Relaxed structures from a DFT study of interstitial Li at the intrinsic stacking fault on (111) in GaAs (F-43m)

They can include metastable forms, forms that only their symmetry keeps from distorting, and reference structures, such as a clean host or a free molecule. Many lattices were held, and may come from another functional. Learned potentials proposed many of the starting structures, and made any amorphous part.

A periodic cell with the fault and a point defect at one site (96 As, 96 Ga and 1 Li atoms, charge +1), relaxed in r2SCAN:
193
Lattice="12.0318 -6.9465 0 0 13.8931 0 0 0 26.2312" pbc="T T T"
As 10.023 -3.477 2.436
As 4.007 -0.004 2.434
As 8.015 -0.004 2.431
As 12.028 -0.004 2.435
As 2.001 3.47 2.434
As 6.012 3.469 2.433
As 10.022 3.469 2.435
As 4.007 6.942 2.431
As 8.016 6.942 2.436
As 12.028 6.944 2.43
As 2.001 10.417 2.436
As 6.012 10.416 2.435
Ga 12.029 -4.636 3.246
Ga 6.013 -1.161 3.246
Ga 10.021 -1.16 3.243
Ga 4.007 2.312 3.242
Ga 8.016 2.311 3.246
Ga 12.029 2.312 3.247
Ga 2.003 5.785 3.247
Ga 6.01 5.784 3.246
Ga 10.025 5.786 3.242
Ga 4.007 9.257 3.243
Ga 8.017 9.259 3.247
Ga 2 12.734 3.246
As 12.027 -4.636 5.708
As 6.012 -1.159 5.708
As 10.015 -1.157 5.701
As 4.006 2.312 5.704
As 8.016 2.31 5.708
As 12.027 2.313 5.708
As 2.003 5.787 5.709
As 6.008 5.786 5.709
As 10.027 5.79 5.701
As 4.006 9.254 5.702
As 8.016 9.258 5.707
As 1.998 12.735 5.708
Ga 8.016 -2.32 6.521
Ga 12.022 -2.315 6.498
Ga 2.004 1.158 6.52
Ga 6.007 1.158 6.52
Ga 10.023 1.156 6.522
Ga 4.006 4.622 6.521
Ga 8.021 4.631 6.498
Ga 12.027 4.627 6.522
Ga 1.999 8.103 6.522
Ga 6.011 8.102 6.522
Ga 10.02 8.102 6.522
Ga 4.005 11.571 6.499
As 10.028 -5.786 8.98
As 8.009 -2.314 8.98
As 11.978 -2.288 8.959
As 2.005 1.161 8.992
As 6.006 1.161 8.992
As 10.015 1.16 8.98
As 4.005 4.622 8.994
As 8.065 4.659 8.958
As 2 8.097 8.98
As 6.01 8.096 8.98
As 4.005 11.525 8.961
As 0.001 11.581 8.981
Ga 10.004 -3.478 9.812
Ga 4.006 -0.088 9.771
Ga 8.018 -0.003 9.815
Ga 12.021 0.017 9.812
Ga 1.918 3.518 9.769
Ga 6.094 3.518 9.768
Ga 10.04 3.469 9.812
Ga 4.005 6.947 9.816
Ga 12.025 6.945 9.817
Ga 8.022 6.964 9.812
Ga 1.989 10.407 9.812
Ga 6.022 10.405 9.811
Li 4.001 2.341 11.053
As 10.014 -3.48 12.278
As 4.006 -0.017 12.282
As 8.025 -0.009 12.279
As 12.026 0.006 12.277
As 1.979 3.483 12.284
As 6.029 3.483 12.282
As 10.025 3.467 12.277
As 12.015 6.939 12.281
As 4.003 6.957 12.28
As 8.013 6.953 12.277
As 1.992 10.417 12.278
As 6.014 10.416 12.277
Ga 8.014 -2.321 13.12
Ga 11.986 -2.295 13.124
Ga 1.972 1.142 13.131
Ga 6.038 1.142 13.13
Ga 10.02 1.155 13.119
Ga 12.023 4.627 13.118
Ga 4.005 4.661 13.131
Ga 8.052 4.652 13.124
Ga 1.997 8.105 13.119
Ga 6.009 8.104 13.119
Ga 10.017 8.102 13.119
Ga 4.003 11.537 13.122
As 8.015 -2.32 15.579
As 12.024 -2.318 15.58
As 1.998 1.154 15.585
As 6.011 1.153 15.584
As 10.02 1.155 15.579
As 4.004 4.629 15.584
As 8.016 4.629 15.58
As 12.025 4.628 15.578
As 1.998 8.102 15.579
As 6.009 8.101 15.579
As 10.019 8.101 15.579
As 4.004 11.573 15.579
Ga 10.018 -3.479 16.404
Ga 4.005 -0.005 16.402
Ga 8.02 -0.006 16.405
Ga 12.026 -0.001 16.403
Ga 1.997 3.471 16.402
Ga 6.011 3.47 16.4
Ga 10.022 3.469 16.404
Ga 4.004 6.949 16.404
Ga 8.014 6.946 16.404
Ga 12.021 6.941 16.404
Ga 1.996 10.416 16.403
Ga 6.011 10.415 16.402
As 6.01 3.469 18.85
As 10.02 -3.478 18.853
As 4.005 -0.006 18.851
As 8.016 -0.004 18.853
As 12.025 -0.005 18.852
As 1.998 3.469 18.851
As 10.02 3.469 18.852
As 4.004 6.942 18.853
As 8.015 6.942 18.853
As 12.025 6.942 18.853
As 1.999 10.416 18.852
As 6.008 10.415 18.852
Ga 12.025 -4.636 19.67
Ga 6.011 -1.163 19.67
Ga 10.021 -1.162 19.671
Ga 4.005 2.311 19.667
Ga 8.016 2.312 19.67
Ga 12.026 2.311 19.669
Ga 1.999 5.785 19.67
Ga 6.01 5.784 19.67
Ga 10.02 5.785 19.671
Ga 4.005 9.258 19.67
Ga 8.014 9.258 19.67
Ga 1.999 12.731 19.67
As 12.024 -4.638 22.123
As 6.008 -1.164 22.122
As 10.019 -1.164 22.123
As 4.003 2.309 22.12
As 8.014 2.309 22.123
As 12.025 2.309 22.122
As 1.998 5.782 22.123
As 6.009 5.782 22.123
As 10.019 5.783 22.123
As 4.003 9.256 22.123
As 8.013 9.256 22.123
As 1.998 12.729 22.123
Ga 8.014 -2.321 22.939
Ga 12.025 -2.322 22.939
Ga 1.999 1.152 22.938
Ga 6.008 1.152 22.937
Ga 10.02 1.152 22.939
Ga 4.004 4.624 22.937
Ga 8.014 4.625 22.939
Ga 12.024 4.624 22.939
Ga 1.998 8.098 22.939
Ga 6.008 8.098 22.938
Ga 10.018 8.098 22.939
Ga 4.003 11.572 22.939
As 8.015 -2.322 25.394
As 12.025 -2.322 25.394
As 1.999 1.152 25.393
As 6.008 1.151 25.392
As 10.021 1.151 25.394
As 4.004 4.624 25.392
As 8.014 4.625 25.394
As 12.025 4.624 25.394
As 1.998 8.098 25.394
As 6.009 8.099 25.394
As 10.019 8.098 25.394
As 4.004 11.571 25.394
Ga 10.02 -3.48 26.209
Ga 4.004 -0.006 26.207
Ga 8.014 -0.005 26.205
Ga 12.026 -0.006 26.209
Ga 1.999 3.468 26.207
Ga 6.009 3.467 26.206
Ga 10.02 3.467 26.209
Ga 4.004 6.94 26.205
Ga 8.014 6.941 26.209
Ga 12.026 6.941 26.205
Ga 1.999 10.414 26.209
Ga 6.01 10.414 26.208

A periodic cell with the fault and a point defect at one site (96 As, 96 Ga and 1 Li atoms, charge +1), relaxed in r2SCAN:
193
Lattice="12.0318 -6.9465 0 0 13.8931 0 0 0 26.2312" pbc="T T T"
As 6.016 -3.474 2.431
As 10.026 -3.473 2.432
As 0.001 0 2.426
As 4.01 0.001 2.435
As 8.019 0.001 2.428
As 2.006 3.472 2.436
As 6.014 3.472 2.433
As 10.026 3.473 2.431
As -0.001 6.947 2.432
As 4.01 6.944 2.428
As 8.021 6.947 2.431
As 2.005 10.419 2.432
Ga 8.021 -4.631 3.244
Ga 2.003 -1.158 3.241
Ga 6.016 -1.159 3.241
Ga 10.023 -1.156 3.238
Ga -0.001 2.314 3.241
Ga 4.011 2.315 3.25
Ga 8.021 2.315 3.241
Ga 2.005 5.789 3.242
Ga 6.015 5.789 3.241
Ga 10.029 5.79 3.237
Ga 0 9.262 3.244
Ga 4.011 9.259 3.238
As 8.021 -4.631 5.705
As 12.028 -4.632 5.703
As 6.018 -1.16 5.703
As 10.02 -1.154 5.698
As 4.011 2.316 5.722
As 8.025 2.315 5.703
As 2.004 5.793 5.703
As 6.017 5.793 5.703
As 10.033 5.792 5.696
As 0 9.263 5.706
As 4.01 9.255 5.698
As 2.002 12.733 5.703
Ga 8.022 -2.318 6.52
Ga 12.026 -2.312 6.494
Ga 1.996 1.153 6.515
Ga 6.027 1.153 6.516
Ga 10.029 1.157 6.52
Ga 4.011 4.644 6.515
Ga 8.027 4.635 6.493
Ga 12.03 4.63 6.519
Ga 2.004 8.108 6.52
Ga 6.017 8.108 6.52
Ga 10.024 8.103 6.519
Ga 4.011 11.571 6.494
As 10.026 -5.781 8.979
As 8.013 -2.321 8.979
As 11.96 -2.275 8.953
As 1.953 1.128 8.988
As 6.069 1.128 8.989
As 10.027 1.165 8.979
As 4.011 4.692 8.988
As 8.093 4.672 8.952
As 1.997 8.101 8.98
As 6.023 8.101 8.979
As 4.011 11.495 8.953
As 0.007 11.573 8.979
Li 4.011 2.315 9.397
Ga 10.003 -3.479 9.826
Ga 4.012 -0.156 9.826
Ga 12.025 0.022 9.827
Ga 10.05 3.468 9.825
Ga 1.87 3.552 9.826
Ga 6.152 3.552 9.828
Ga 4.011 7.005 9.85
Ga 8.028 6.969 9.825
Ga 1.99 10.403 9.826
Ga 6.031 10.402 9.827
Ga 8.072 -0.03 9.85
Ga 11.982 6.918 9.85
As 6.016 -3.474 12.287
As 10.023 -3.475 12.286
As 4.01 -0.012 12.285
As 8.031 -0.006 12.299
As 1.994 3.479 12.285
As 6.026 3.479 12.286
As 10.026 3.471 12.286
As -0.001 6.947 12.287
As 8.019 6.947 12.286
As 12.02 6.94 12.299
As 4.009 6.959 12.299
As 2.003 10.418 12.286
Ga 8.02 -2.323 13.125
Ga 12.018 -2.31 13.126
Ga 1.997 1.153 13.104
Ga 6.022 1.153 13.105
Ga 10.032 1.16 13.125
Ga 4.009 4.639 13.104
Ga 8.032 4.637 13.126
Ga 12.03 4.622 13.124
Ga 1.998 8.107 13.125
Ga 6.021 8.108 13.124
Ga 10.018 8.107 13.124
Ga 4.009 11.563 13.126
As 10.025 -5.787 15.583
As 8.02 -2.317 15.583
As 12.028 -2.315 15.584
As 2.006 1.158 15.568
As 6.015 1.158 15.568
As 10.027 1.159 15.584
As 4.009 4.631 15.568
As 8.023 4.633 15.584
As 2.003 8.104 15.583
As 6.017 8.104 15.583
As 0 11.576 15.582
As 4.009 11.575 15.584
Ga 6.016 -3.474 16.405
Ga 10.024 -3.473 16.407
Ga 0.001 0.001 16.395
Ga 4.01 0.001 16.394
Ga 8.02 0.001 16.398
Ga 2.005 3.473 16.394
Ga 6.015 3.473 16.392
Ga 10.028 3.473 16.406
Ga -0.001 6.947 16.405
Ga 4.01 6.946 16.398
Ga 8.021 6.948 16.406
Ga 2.004 10.419 16.407
As 0.002 0.001 18.847
As 4.01 0.001 18.846
As 8.019 0.001 18.849
As 2.005 3.473 18.846
As 6.014 3.473 18.844
As 4.01 6.944 18.849
As 10.025 -3.473 18.855
As 10.026 3.474 18.854
As -0.001 6.946 18.854
As 8.021 6.946 18.854
As 2.005 10.419 18.855
As 6.014 10.419 18.854
Ga 8.02 -4.631 19.669
Ga 2.006 -1.156 19.666
Ga 6.014 -1.157 19.666
Ga 10.025 -1.156 19.668
Ga 0.001 2.316 19.666
Ga 4.011 2.316 19.663
Ga 8.019 2.316 19.665
Ga 2.005 5.787 19.666
Ga 6.015 5.787 19.665
Ga 10.029 5.79 19.667
Ga -0.001 9.262 19.669
Ga 4.01 9.26 19.668
As 8.02 -4.631 22.122
As 2.005 -1.157 22.12
As 6.014 -1.157 22.12
As 10.025 -1.157 22.121
As 0 2.316 22.12
As 4.01 2.316 22.117
As 8.02 2.316 22.119
As 2.005 5.788 22.12
As 6.015 5.788 22.119
As 10.027 5.79 22.12
As -0.001 9.262 22.122
As 4.01 9.262 22.122
Ga 10.026 -5.788 22.935
Ga 4.01 -2.315 22.936
Ga 8.02 -2.315 22.935
Ga 2.006 1.159 22.934
Ga 6.015 1.159 22.933
Ga 10.025 1.159 22.935
Ga 0 4.631 22.936
Ga 4.01 4.63 22.934
Ga 8.021 4.631 22.934
Ga 2.005 8.104 22.935
Ga 6.015 8.103 22.935
Ga 0 11.578 22.935
As 10.026 -5.788 25.391
As 4.01 -2.315 25.393
As 8.02 -2.315 25.39
As 2.006 1.159 25.39
As 6.014 1.158 25.389
As 10.026 1.158 25.391
As 0 4.631 25.393
As 4.01 4.63 25.39
As 8.02 4.631 25.391
As 2.005 8.104 25.391
As 6.015 8.104 25.391
As 0 11.577 25.391
Ga 6.016 -3.473 26.204
Ga 10.025 -3.473 26.204
Ga 0.001 0.001 26.2
Ga 4.01 0.001 26.206
Ga 8.019 0.001 26.201
Ga 2.006 3.473 26.206
Ga 6.014 3.473 26.204
Ga 10.026 3.473 26.204
Ga -0.001 6.947 26.204
Ga 4.01 6.945 26.202
Ga 8.021 6.947 26.204
Ga 2.005 10.42 26.205

A periodic cell with the fault and a point defect at one site (96 As, 96 Ga and 1 Li atoms, charge +1), relaxed in r2SCAN:
193
Lattice="12.0318 -6.9465 0 0 13.8931 0 0 0 26.2312" pbc="T T T"
As 6.015 -3.473 2.431
As 10.025 -3.473 2.432
As 4.009 0 2.434
As 8.022 -0.001 2.436
As 2.005 3.472 2.433
As 6.015 3.473 2.434
As 10.027 3.472 2.432
As 0 6.946 2.431
As 4.011 6.948 2.435
As 8.021 6.947 2.432
As 12.029 6.945 2.436
As 2.005 10.419 2.431
Ga 8.02 -4.63 3.248
Ga 6.015 -1.158 3.248
Ga 10.027 -1.158 3.248
Ga -0.001 2.315 3.247
Ga 4.011 2.316 3.249
Ga 8.021 2.316 3.248
Ga 2.005 5.789 3.247
Ga 6.017 5.789 3.248
Ga 10.024 5.787 3.249
Ga 0 9.261 3.248
Ga 4.011 9.263 3.248
Ga 2.004 12.734 3.248
As 8.018 -4.629 5.704
As 12.029 -4.628 5.703
As 2.003 -1.156 5.703
As 6.013 -1.155 5.703
As 10.025 -1.156 5.703
As 4.008 2.318 5.705
As 8.018 2.318 5.704
As 12.029 2.318 5.704
As 2.003 5.79 5.703
As 6.014 5.791 5.704
As 10.023 5.79 5.704
As 4.007 9.265 5.703
Ga 10.025 -5.787 6.515
Ga 4.009 -2.313 6.518
Ga 8.018 -2.312 6.516
Ga 12.03 -2.313 6.517
Ga 2.002 1.16 6.517
Ga 6.013 1.161 6.518
Ga 10.023 1.16 6.516
Ga 4.009 4.634 6.517
Ga 8.018 4.633 6.519
Ga 12.029 4.635 6.516
Ga 2.003 8.106 6.516
Ga 6.012 8.107 6.517
As 10.027 -5.788 8.971
As 8.017 -2.311 8.972
As 12.027 -2.313 8.974
As 2.002 1.16 8.974
As 6.012 1.16 8.975
As 10.021 1.158 8.973
As 4.008 4.633 8.975
As 8.018 4.633 8.975
As 12.03 4.635 8.972
As 2.003 8.102 8.972
As 6.012 8.104 8.973
As 4.008 11.577 8.975
Ga 6.016 -3.474 9.79
Ga 10.02 -3.472 9.786
Ga 0 0.002 9.795
Ga 4.007 0 9.79
Ga 8.016 0.003 9.796
Ga 12.028 0.003 9.789
Ga 2.002 3.476 9.789
Ga 6.014 3.475 9.792
Ga 10.027 3.474 9.786
Ga 4.008 6.947 9.796
Ga 8.02 6.951 9.786
Ga 2.001 10.418 9.786
As 10.018 -3.474 12.258
As 0 0 12.27
As 4.008 -0.002 12.265
As 8.017 0.001 12.27
As 12.027 0.006 12.26
As 2.002 3.473 12.265
As 6.014 3.473 12.268
As 10.03 3.472 12.258
As 4.008 6.944 12.27
As 8.022 6.953 12.258
As 1.999 10.414 12.258
As 6.018 10.414 12.26
Ga 10.026 -5.787 13.087
Ga 8.017 -2.316 13.088
Ga 12.022 -2.312 13.06
Ga 2.006 1.159 13.083
Ga 6.01 1.158 13.084
Ga 10.022 1.16 13.087
Ga 4.007 4.627 13.084
Ga 8.027 4.636 13.06
Ga 2.002 8.101 13.088
Ga 6.015 8.101 13.088
Ga 0.001 11.576 13.087
Ga 4.008 11.568 13.06
As 11.969 -2.28 15.535
As 8.086 4.668 15.535
As 4.011 11.501 15.534
As 10.034 -5.784 15.558
As 8.013 -2.313 15.559
As 2.011 1.158 15.567
As 6.013 1.158 15.567
As 10.018 1.164 15.558
As 4.011 4.624 15.567
As 2.004 8.093 15.559
As 6.018 8.092 15.559
As 0.009 11.58 15.558
Ga 4.012 -0.125 16.344
Ga 1.9 3.532 16.345
Ga 6.123 3.533 16.343
Ga 10.004 -3.48 16.395
Ga 8.027 -0.004 16.398
Ga 12.024 0.023 16.394
Ga 10.051 3.468 16.395
Ga 4.011 6.95 16.397
Ga 12.028 6.943 16.395
Ga 8.03 6.969 16.397
Ga 1.989 10.4 16.395
Ga 6.034 10.399 16.394
Li 4.015 2.31 17.223
As 10.028 -3.475 18.845
As 4.011 0.002 18.841
As 8.028 -0.005 18.845
As 2.01 3.47 18.841
As 6.012 3.469 18.841
As 10.025 3.471 18.845
As 0.001 6.944 18.844
As 8.021 6.944 18.846
As 12.026 6.941 18.844
As 4.011 6.952 18.845
As 2.005 10.418 18.845
As 6.016 10.419 18.844
Ga 8.021 -4.632 19.671
Ga 12.026 -4.642 19.665
Ga 6.028 -1.16 19.666
Ga 10.032 -1.162 19.671
Ga 8.028 2.304 19.666
Ga 2.011 5.798 19.666
Ga 6.011 5.797 19.666
Ga 10.022 5.784 19.67
Ga 0 9.26 19.671
Ga 4.011 9.267 19.67
Ga 1.994 12.733 19.666
Ga 4.011 2.315 19.802
As 8.022 -4.632 22.121
As 12.03 -4.628 22.117
As 6.015 -1.161 22.117
As 10.026 -1.158 22.12
As 8.023 2.318 22.118
As 2.002 5.789 22.118
As 6.019 5.789 22.118
As 10.027 5.789 22.12
As 0 9.262 22.12
As 4.01 9.262 22.12
As 2.007 12.733 22.118
As 4.011 2.316 22.204
Ga 8.023 -2.317 22.94
Ga 12.03 -2.314 22.943
Ga 10.028 1.157 22.94
Ga 8.023 4.632 22.943
Ga 2.005 8.106 22.94
Ga 6.016 8.106 22.94
Ga 10.026 8.103 22.94
Ga -0.001 11.576 22.94
Ga 4.011 11.575 22.943
Ga 1.981 1.144 22.956
Ga 6.04 1.144 22.956
Ga 4.011 4.659 22.957
As 10.028 -5.789 25.392
As 4.01 -2.316 25.393
As 8.02 -2.315 25.392
As 2.001 1.155 25.403
As 6.019 1.156 25.403
As 10.026 1.158 25.392
As -0.001 4.631 25.393
As 4.011 4.636 25.403
As 8.022 4.631 25.393
As 2.005 8.104 25.391
As 6.016 8.104 25.391
As 0 11.578 25.392
Ga 6.016 -3.474 26.21
Ga 10.025 -3.473 26.21
Ga 4.011 -0.002 26.213
Ga 8.026 -0.002 26.215
Ga 2.003 3.475 26.212
Ga 6.019 3.475 26.213
Ga 10.028 3.473 26.21
Ga 0 6.948 26.209
Ga 8.022 6.948 26.209
Ga 12.028 6.944 26.217
Ga 4.011 6.953 26.215
Ga 2.004 10.419 26.209

A periodic cell with the fault and a point defect at one site (96 As, 96 Ga and 1 Li atoms, charge +1), relaxed in r2SCAN:
193
Lattice="12.0318 -6.9465 0 0 13.8931 0 0 0 26.2312" pbc="T T T"
As 6.015 -3.472 2.426
As 10.027 -3.473 2.427
As 4.009 0 2.429
As 8.021 0 2.43
As 2.005 3.473 2.429
As 6.014 3.474 2.428
As 10.024 3.473 2.428
As 0 6.947 2.426
As 4.01 6.948 2.43
As 8.02 6.946 2.428
As 12.03 6.946 2.429
As 2.005 10.421 2.427
Ga 8.02 -4.63 3.238
Ga 2.004 -1.157 3.242
Ga 6.015 -1.157 3.242
Ga 10.028 -1.158 3.242
Ga 0 2.315 3.242
Ga 4.01 2.316 3.242
Ga 8.019 2.316 3.242
Ga 2.004 5.789 3.242
Ga 6.015 5.789 3.243
Ga 10.024 5.788 3.243
Ga -0.001 9.262 3.238
Ga 4.011 9.265 3.242
As 8.02 -4.631 5.694
As 2.004 -1.157 5.701
As 6.016 -1.157 5.701
As 10.028 -1.159 5.7
As -0.001 2.316 5.701
As 4.01 2.316 5.701
As 8.02 2.315 5.701
As 2.005 5.789 5.7
As 6.015 5.79 5.701
As 10.023 5.787 5.701
As 0 9.262 5.694
As 4.009 9.266 5.701
Ga 4.011 -2.311 6.516
Ga 8.022 -2.317 6.508
Ga 2.004 1.158 6.513
Ga 6.015 1.159 6.513
Ga 10.028 1.158 6.508
Ga 0.002 4.631 6.515
Ga 4.011 4.632 6.513
Ga 8.017 4.63 6.516
Ga 12.03 4.63 6.509
Ga 2.004 8.106 6.509
Ga 6.015 8.108 6.509
Ga 10.024 8.104 6.509
As 4.01 -2.312 8.977
As 8.022 -2.322 8.966
As 2.003 1.157 8.975
As 6.016 1.158 8.975
As 10.03 1.158 8.966
As 0.002 4.63 8.976
As 4.011 4.631 8.975
As 8.017 4.629 8.977
As 12.028 4.625 8.966
As 2 8.108 8.967
As 6.017 8.108 8.966
As 10.02 8.104 8.966
Ga 6.016 -3.472 9.791
Ga 10.027 -3.476 9.788
Ga 4.01 0.005 9.792
Ga 8.027 -0.005 9.768
Ga 2.008 3.471 9.79
Ga 6.013 3.471 9.794
Ga 10.023 3.471 9.789
Ga 0.001 6.946 9.792
Ga 8.017 6.946 9.79
Ga 12.024 6.942 9.77
Ga 4.009 6.953 9.77
Ga 2.004 10.422 9.789
As 8.072 -0.031 12.242
As 11.982 6.917 12.244
As 4.01 7.001 12.244
As 6.015 -3.466 12.263
As 10.032 -3.481 12.26
As 4.009 0.007 12.278
As 2.007 3.47 12.276
As 6.007 3.467 12.279
As 10.017 3.468 12.261
As 0.007 6.942 12.263
As 8.012 6.941 12.262
As 2.003 10.427 12.261
Ga 8.027 -2.337 13.096
Ga 12.026 -2.316 13.101
Ga 1.922 1.112 13.056
Ga 6.099 1.106 13.054
Ga 10.045 1.161 13.096
Ga 8.02 4.63 13.101
Ga 12.023 4.61 13.097
Ga 4.007 4.722 13.057
Ga 1.992 8.118 13.097
Ga 6.027 8.118 13.097
Ga 10.006 8.105 13.097
Ga 4.008 11.574 13.102
Li 4.019 2.296 14.33
As 10.021 -5.786 15.562
As 8.022 -2.325 15.561
As 12.022 -2.311 15.565
As 1.987 1.146 15.568
As 6.038 1.144 15.569
As 10.033 1.161 15.561
As 4.011 4.649 15.568
As 8.032 4.636 15.565
As 2 8.105 15.562
As 6.024 8.106 15.561
As 0.001 11.567 15.562
As 4.011 11.565 15.565
Ga 6.018 -3.475 16.397
Ga 10.026 -3.475 16.399
Ga 4.012 -0.031 16.41
Ga 8.061 -0.024 16.404
Ga 1.981 3.487 16.41
Ga 6.043 3.486 16.408
Ga 10.028 3.471 16.399
Ga 0.001 6.948 16.397
Ga 8.022 6.947 16.399
Ga 11.995 6.922 16.401
Ga 4.013 6.987 16.402
Ga 2.006 10.417 16.399
As 6.017 -3.475 18.845
As 10.024 -3.473 18.847
As 0.002 0 18.846
As 8.02 0.001 18.848
As 12.03 0.002 18.845
As 10.029 3.474 18.846
As 4.01 6.945 18.847
As 8.022 6.948 18.846
As 2.005 10.418 18.847
As 4.011 0.001 18.852
As 2.005 3.474 18.852
As 6.015 3.472 18.851
Ga 8.021 -4.631 19.669
Ga 12.028 -4.63 19.666
Ga 6.017 -1.162 19.667
Ga 10.029 -1.158 19.667
Ga 4.011 2.316 19.67
Ga 8.026 2.317 19.667
Ga 2.002 5.793 19.667
Ga 6.019 5.791 19.666
Ga 10.026 5.789 19.667
Ga 0 9.262 19.669
Ga 4.012 9.264 19.666
Ga 2.005 12.731 19.667
As 8.021 -4.63 22.119
As 2.005 -1.157 22.117
As 6.015 -1.157 22.117
As 10.025 -1.156 22.118
As -0.001 2.316 22.117
As 4.01 2.317 22.119
As 8.02 2.316 22.117
As 2.005 5.79 22.117
As 6.015 5.789 22.117
As 10.027 5.79 22.118
As -0.001 9.263 22.119
As 4.011 9.261 22.117
Ga 10.026 -5.788 22.936
Ga 4.01 -2.315 22.935
Ga 8.021 -2.315 22.936
Ga 2.004 1.158 22.936
Ga 6.016 1.158 22.936
Ga 10.026 1.159 22.936
Ga -0.001 4.632 22.934
Ga 4.01 4.633 22.936
Ga 8.022 4.632 22.935
Ga 2.005 8.106 22.936
Ga 6.016 8.105 22.936
Ga 0 11.578 22.937
As 10.025 -5.788 25.389
As 4.009 -2.313 25.387
As 8.02 -2.314 25.389
As 12.03 -2.314 25.387
As 2.003 1.159 25.389
As 6.014 1.159 25.389
As 10.024 1.159 25.389
As 4.008 4.633 25.389
As 8.019 4.632 25.388
As 12.029 4.633 25.389
As 2.003 8.106 25.389
As 6.014 8.106 25.389
Ga 12.03 -6.945 26.206
Ga 6.014 -3.471 26.203
Ga 10.025 -3.472 26.204
Ga 4.009 0.002 26.205
Ga 8.019 0.001 26.206
Ga 12.03 0.001 26.202
Ga 2.004 3.475 26.204
Ga 6.014 3.475 26.204
Ga 10.024 3.475 26.204
Ga 4.009 6.949 26.206
Ga 8.019 6.948 26.204
Ga 2.004 10.422 26.204
